Relaxed structures from a DFT study of Al(C2H5)2Cl adsorbed on Al-terminated RuAl(100)

They can include metastable forms and reference structures, such as a clean host or a free molecule. Learned potentials proposed many of the starting structures, and made any amorphous part.

A slab (Al49C4ClH10Ru36), relaxed in rev-vdW-DF2 with the first 48 atoms held:
100
Lattice="10.7907 0 0 -4.1503 9.9606 0 0 0 27.5" pbc="T T F"
Al 0 0 6
Al 4.15 0.83 6
Al 8.3 1.66 6
Al 1.66 2.49 6
Al 5.81 3.32 6
Al -0.83 4.15 6
Al 3.32 4.98 6
Al 7.471 5.81 6
Al 0.83 6.64 6
Al 4.98 7.471 6
Al -1.66 8.3 6
Al 2.49 9.131 6
Ru 2.075 0.415 7.496
Ru 6.225 1.245 7.496
Ru -0.415 2.075 7.496
Ru 3.735 2.905 7.496
Ru 7.886 3.735 7.496
Ru 1.245 4.565 7.496
Ru 5.395 5.395 7.496
Ru -1.245 6.225 7.496
Ru 2.905 7.056 7.496
Ru 7.055 7.886 7.496
Ru 0.415 8.716 7.496
Ru 4.565 9.546 7.496
Al 0 0 8.993
Al 4.15 0.83 8.993
Al 8.3 1.66 8.993
Al 1.66 2.49 8.993
Al 5.81 3.32 8.993
Al -0.83 4.15 8.993
Al 3.32 4.98 8.993
Al 7.471 5.81 8.993
Al 0.83 6.64 8.993
Al 4.98 7.471 8.993
Al -1.66 8.3 8.993
Al 2.49 9.131 8.993
Ru 2.075 0.415 10.489
Ru 6.225 1.245 10.489
Ru -0.415 2.075 10.489
Ru 3.735 2.905 10.489
Ru 7.886 3.735 10.489
Ru 1.245 4.565 10.489
Ru 5.395 5.395 10.489
Ru -1.245 6.225 10.489
Ru 2.905 7.056 10.489
Ru 7.055 7.886 10.489
Ru 0.415 8.716 10.489
Ru 4.565 9.546 10.489
Al 0.035 0.008 11.988
Al 4.12 0.831 12.018
Al 8.304 1.663 11.959
Al 1.675 2.462 12.01
Al 5.797 3.312 11.966
Al -0.824 4.137 11.951
Al 3.32 4.965 11.965
Al 7.468 5.812 11.951
Al 0.832 6.654 11.959
Al 4.98 7.472 11.953
Al -1.663 8.336 11.989
Al 2.476 9.132 11.957
Ru 6.236 1.247 13.525
Ru -0.398 2.073 13.514
Ru 7.886 3.738 13.507
Ru 1.242 4.579 13.509
Ru 5.398 5.404 13.49
Ru -1.245 6.204 13.479
Ru 2.909 7.054 13.514
Ru 7.058 7.891 13.51
Ru 0.404 8.736 13.53
Ru 4.555 9.541 13.489
Ru 3.723 2.884 13.56
Ru 2.096 0.435 13.983
Al 8.314 1.668 14.773
Al 5.807 3.343 14.762
Al -0.838 4.144 14.766
Al 3.333 4.976 14.771
Al 7.462 5.81 14.774
Al 0.829 6.652 14.768
Al 4.985 7.465 14.78
Al -1.639 8.156 14.802
Al 2.493 9.118 14.762
Al 6.521 9.941 14.811
Al 1.612 2.651 14.947
Al 4.33 0.866 15.002
Al 2.316 0.448 16.555
H 5.064 1.606 17.093
H 1.852 9.301 17.231
C 4.348 0.779 17.261
Cl 1.498 2.519 17.34
H -2.169 8.089 17.691
H -3.641 9.026 17.674
H 0.329 8.6 17.782
C 0.94 9.517 17.817
C -2.556 9.109 17.888
H 3.739 1.221 18.076
H 1.266 9.667 18.859
C -2.348 9.467 19.366
H 1.383 0.497 19.601
H -1.28 9.495 19.635
H -2.829 8.74 20.04

A slab (Al49C4ClH10Ru36), relaxed in rev-vdW-DF2 with the first 48 atoms held:
100
Lattice="10.7907 0 0 -4.1503 9.9606 0 0 0 27.5" pbc="T T F"
Al 0 0 6
Al 4.15 0.83 6
Al 8.3 1.66 6
Al 1.66 2.49 6
Al 5.81 3.32 6
Al -0.83 4.15 6
Al 3.32 4.98 6
Al 7.471 5.81 6
Al 0.83 6.64 6
Al 4.98 7.471 6
Al -1.66 8.3 6
Al 2.49 9.131 6
Ru 2.075 0.415 7.496
Ru 6.225 1.245 7.496
Ru -0.415 2.075 7.496
Ru 3.735 2.905 7.496
Ru 7.886 3.735 7.496
Ru 1.245 4.565 7.496
Ru 5.395 5.395 7.496
Ru -1.245 6.225 7.496
Ru 2.905 7.056 7.496
Ru 7.055 7.886 7.496
Ru 0.415 8.716 7.496
Ru 4.565 9.546 7.496
Al 0 0 8.993
Al 4.15 0.83 8.993
Al 8.3 1.66 8.993
Al 1.66 2.49 8.993
Al 5.81 3.32 8.993
Al -0.83 4.15 8.993
Al 3.32 4.98 8.993
Al 7.471 5.81 8.993
Al 0.83 6.64 8.993
Al 4.98 7.471 8.993
Al -1.66 8.3 8.993
Al 2.49 9.131 8.993
Ru 2.075 0.415 10.489
Ru 6.225 1.245 10.489
Ru -0.415 2.075 10.489
Ru 3.735 2.905 10.489
Ru 7.886 3.735 10.489
Ru 1.245 4.565 10.489
Ru 5.395 5.395 10.489
Ru -1.245 6.225 10.489
Ru 2.905 7.056 10.489
Ru 7.055 7.886 10.489
Ru 0.415 8.716 10.489
Ru 4.565 9.546 10.489
Al 4.138 0.83 11.958
Al 8.306 1.64 11.961
Al 1.657 2.481 11.958
Al 5.808 3.326 11.956
Al -0.832 4.152 11.953
Al 3.324 4.985 11.957
Al 7.46 5.844 11.99
Al 0.826 6.641 11.953
Al 5.011 7.482 12.011
Al -1.694 8.3 11.992
Al 2.514 9.135 11.961
Al 6.644 9.929 12.017
Ru 2.055 0.405 13.537
Ru 6.214 1.249 13.51
Ru -0.418 2.084 13.516
Ru 3.736 2.906 13.497
Ru 7.884 3.721 13.487
Ru 1.241 4.57 13.495
Ru 5.393 5.412 13.52
Ru -1.253 6.23 13.51
Ru 2.895 7.054 13.512
Ru 0.44 8.723 13.484
Ru 4.593 9.53 13.555
Ru 7.039 7.904 13.998
Al 4.135 0.834 14.773
Al 8.281 1.65 14.759
Al 1.67 2.507 14.758
Al 5.801 3.332 14.775
Al -0.826 4.153 14.768
Al 3.313 4.967 14.767
Al 7.486 5.685 14.813
Al 0.829 6.635 14.774
Al -1.51 8.321 14.812
Al 2.507 9.145 14.771
Al -0.035 0.186 14.999
Al 4.822 7.419 14.954
Al 7.024 8.153 16.565
H 10.009 0.961 17.054
H 1.483 1.875 17.247
C 0.029 0.233 17.252
H 8.516 5.424 17.264
Cl 4.955 7.324 17.351
H -1.436 7.794 17.697
H 2.156 0.349 17.826
C 1.245 0.968 17.833
C -2.476 7.505 17.947
H 6.197 9.595 18.055
C 8.257 5.989 18.181
H 7.252 5.661 18.489
H 1.071 1.301 18.869
H -2.705 8.039 18.888
H -1.821 5.654 18.953

A slab (Al49C4ClH10Ru36), relaxed in rev-vdW-DF2 with the first 48 atoms held:
100
Lattice="10.7907 0 0 -4.1503 9.9606 0 0 0 27.5" pbc="T T F"
Al 0 0 6
Al 4.15 0.83 6
Al 8.3 1.66 6
Al 1.66 2.49 6
Al 5.81 3.32 6
Al -0.83 4.15 6
Al 3.32 4.98 6
Al 7.471 5.81 6
Al 0.83 6.64 6
Al 4.98 7.471 6
Al -1.66 8.3 6
Al 2.49 9.131 6
Ru 2.075 0.415 7.496
Ru 6.225 1.245 7.496
Ru -0.415 2.075 7.496
Ru 3.735 2.905 7.496
Ru 7.886 3.735 7.496
Ru 1.245 4.565 7.496
Ru 5.395 5.395 7.496
Ru -1.245 6.225 7.496
Ru 2.905 7.056 7.496
Ru 7.055 7.886 7.496
Ru 0.415 8.716 7.496
Ru 4.565 9.546 7.496
Al 0 0 8.993
Al 4.15 0.83 8.993
Al 8.3 1.66 8.993
Al 1.66 2.49 8.993
Al 5.81 3.32 8.993
Al -0.83 4.15 8.993
Al 3.32 4.98 8.993
Al 7.471 5.81 8.993
Al 0.83 6.64 8.993
Al 4.98 7.471 8.993
Al -1.66 8.3 8.993
Al 2.49 9.131 8.993
Ru 2.075 0.415 10.489
Ru 6.225 1.245 10.489
Ru -0.415 2.075 10.489
Ru 3.735 2.905 10.489
Ru 7.886 3.735 10.489
Ru 1.245 4.565 10.489
Ru 5.395 5.395 10.489
Ru -1.245 6.225 10.489
Ru 2.905 7.056 10.489
Ru 7.055 7.886 10.489
Ru 0.415 8.716 10.489
Ru 4.565 9.546 10.489
Al 4.148 0.831 11.952
Al 8.303 1.674 11.959
Al 1.66 2.491 11.953
Al 5.807 3.356 11.989
Al -0.844 4.152 11.957
Al 3.356 4.989 11.988
Al 7.441 5.811 12.018
Al 0.833 6.644 11.959
Al 4.996 7.442 12.01
Al -1.673 8.292 11.966
Al 2.496 9.117 11.951
Al 6.64 9.945 11.965
Ru 2.077 0.423 13.49
Ru 6.225 1.224 13.479
Ru -0.411 2.074 13.514
Ru 3.737 2.911 13.51
Ru 7.874 3.756 13.529
Ru 1.235 4.561 13.489
Ru -1.235 6.227 13.526
Ru 2.922 7.053 13.514
Ru 0.416 8.719 13.507
Ru 4.562 9.56 13.508
Ru 7.043 7.864 13.56
Ru 5.415 5.416 13.985
Al 4.142 0.831 14.775
Al 8.299 1.671 14.767
Al 1.664 2.485 14.779
Al 5.831 3.176 14.802
Al -0.827 4.138 14.762
Al 3.2 4.96 14.812
Al 0.843 6.649 14.773
Al -1.664 8.323 14.763
Al 2.483 9.124 14.766
Al -4.138 9.957 14.77
Al 4.933 7.634 14.947
Al 7.649 5.844 15.004
Al 5.631 5.434 16.557
H -2.399 6.566 17.094
H -1.501 4.281 17.24
C 7.661 5.751 17.266
Cl 4.826 7.516 17.336
H 5.234 3.124 17.696
H 3.793 4.107 17.681
H 7.756 3.614 17.804
C 8.384 4.52 17.828
C 4.881 4.155 17.894
H 7.059 6.208 18.077
H 8.717 4.674 18.868
C 5.1 4.509 19.372
H 6.167 4.49 19.642
H 4.724 5.518 19.603
H 4.586 3.806 20.046

A slab (Al49C4ClH10Ru36), relaxed in rev-vdW-DF2 with the first 48 atoms held:
100
Lattice="10.7907 0 0 -4.1503 9.9606 0 0 0 27.5" pbc="T T F"
Al 0 0 6
Al 4.15 0.83 6
Al 8.3 1.66 6
Al 1.66 2.49 6
Al 5.81 3.32 6
Al -0.83 4.15 6
Al 3.32 4.98 6
Al 7.471 5.81 6
Al 0.83 6.64 6
Al 4.98 7.471 6
Al -1.66 8.3 6
Al 2.49 9.131 6
Ru 2.075 0.415 7.496
Ru 6.225 1.245 7.496
Ru -0.415 2.075 7.496
Ru 3.735 2.905 7.496
Ru 7.886 3.735 7.496
Ru 1.245 4.565 7.496
Ru 5.395 5.395 7.496
Ru -1.245 6.225 7.496
Ru 2.905 7.056 7.496
Ru 7.055 7.886 7.496
Ru 0.415 8.716 7.496
Ru 4.565 9.546 7.496
Al 0 0 8.993
Al 4.15 0.83 8.993
Al 8.3 1.66 8.993
Al 1.66 2.49 8.993
Al 5.81 3.32 8.993
Al -0.83 4.15 8.993
Al 3.32 4.98 8.993
Al 7.471 5.81 8.993
Al 0.83 6.64 8.993
Al 4.98 7.471 8.993
Al -1.66 8.3 8.993
Al 2.49 9.131 8.993
Ru 2.075 0.415 10.489
Ru 6.225 1.245 10.489
Ru -0.415 2.075 10.489
Ru 3.735 2.905 10.489
Ru 7.886 3.735 10.489
Ru 1.245 4.565 10.489
Ru 5.395 5.395 10.489
Ru -1.245 6.225 10.489
Ru 2.905 7.056 10.489
Ru 7.055 7.886 10.489
Ru 0.415 8.716 10.489
Ru 4.565 9.546 10.489
Al 4.153 0.835 11.956
Al 8.296 1.685 11.96
Al 1.666 2.491 11.957
Al 5.81 3.353 12.01
Al -0.85 4.148 11.963
Al 3.355 4.984 11.989
Al 7.441 5.801 12.017
Al 0.83 6.638 11.955
Al 4.992 7.439 11.99
Al -1.666 8.293 11.959
Al 2.492 9.127 11.952
Al -4.146 9.95 11.958
Ru 2.076 0.415 13.496
Ru 6.228 1.235 13.509
Ru -0.406 2.067 13.513
Ru 3.75 2.909 13.518
Ru 1.231 4.559 13.491
Ru -1.237 6.225 13.524
Ru 2.911 7.05 13.509
Ru 7.056 7.864 13.533
Ru 0.421 8.712 13.497
Ru 4.562 9.572 13.482
Ru 7.86 3.755 13.554
Ru 5.419 5.387 13.985
Al 4.141 0.818 14.765
Al 8.306 1.681 14.771
Al 1.677 2.484 14.776
Al -0.836 4.128 14.763
Al 3.2 4.949 14.812
Al 0.834 6.646 14.776
Al 4.946 7.616 14.803
Al -1.649 8.317 14.759
Al 2.486 9.129 14.773
Al -4.142 9.947 14.771
Al 5.824 3.155 14.947
Al 7.646 5.851 15.002
Al 5.627 5.457 16.555
H -2.181 5.454 17.093
H -2.204 7.911 17.231
Cl 5.678 3.229 17.338
C 7.628 5.938 17.262
H 3.426 6.005 17.68
H 4.396 7.456 17.685
C -2.954 7.351 17.821
H 6.915 7.954 17.796
C 4.453 6.367 17.89
H 7.238 5.293 18.075
H -2.586 7.336 18.86
C 4.791 6.132 19.369
H 4.821 5.056 19.606
H 5.773 6.551 19.636
H 4.05 6.595 20.041
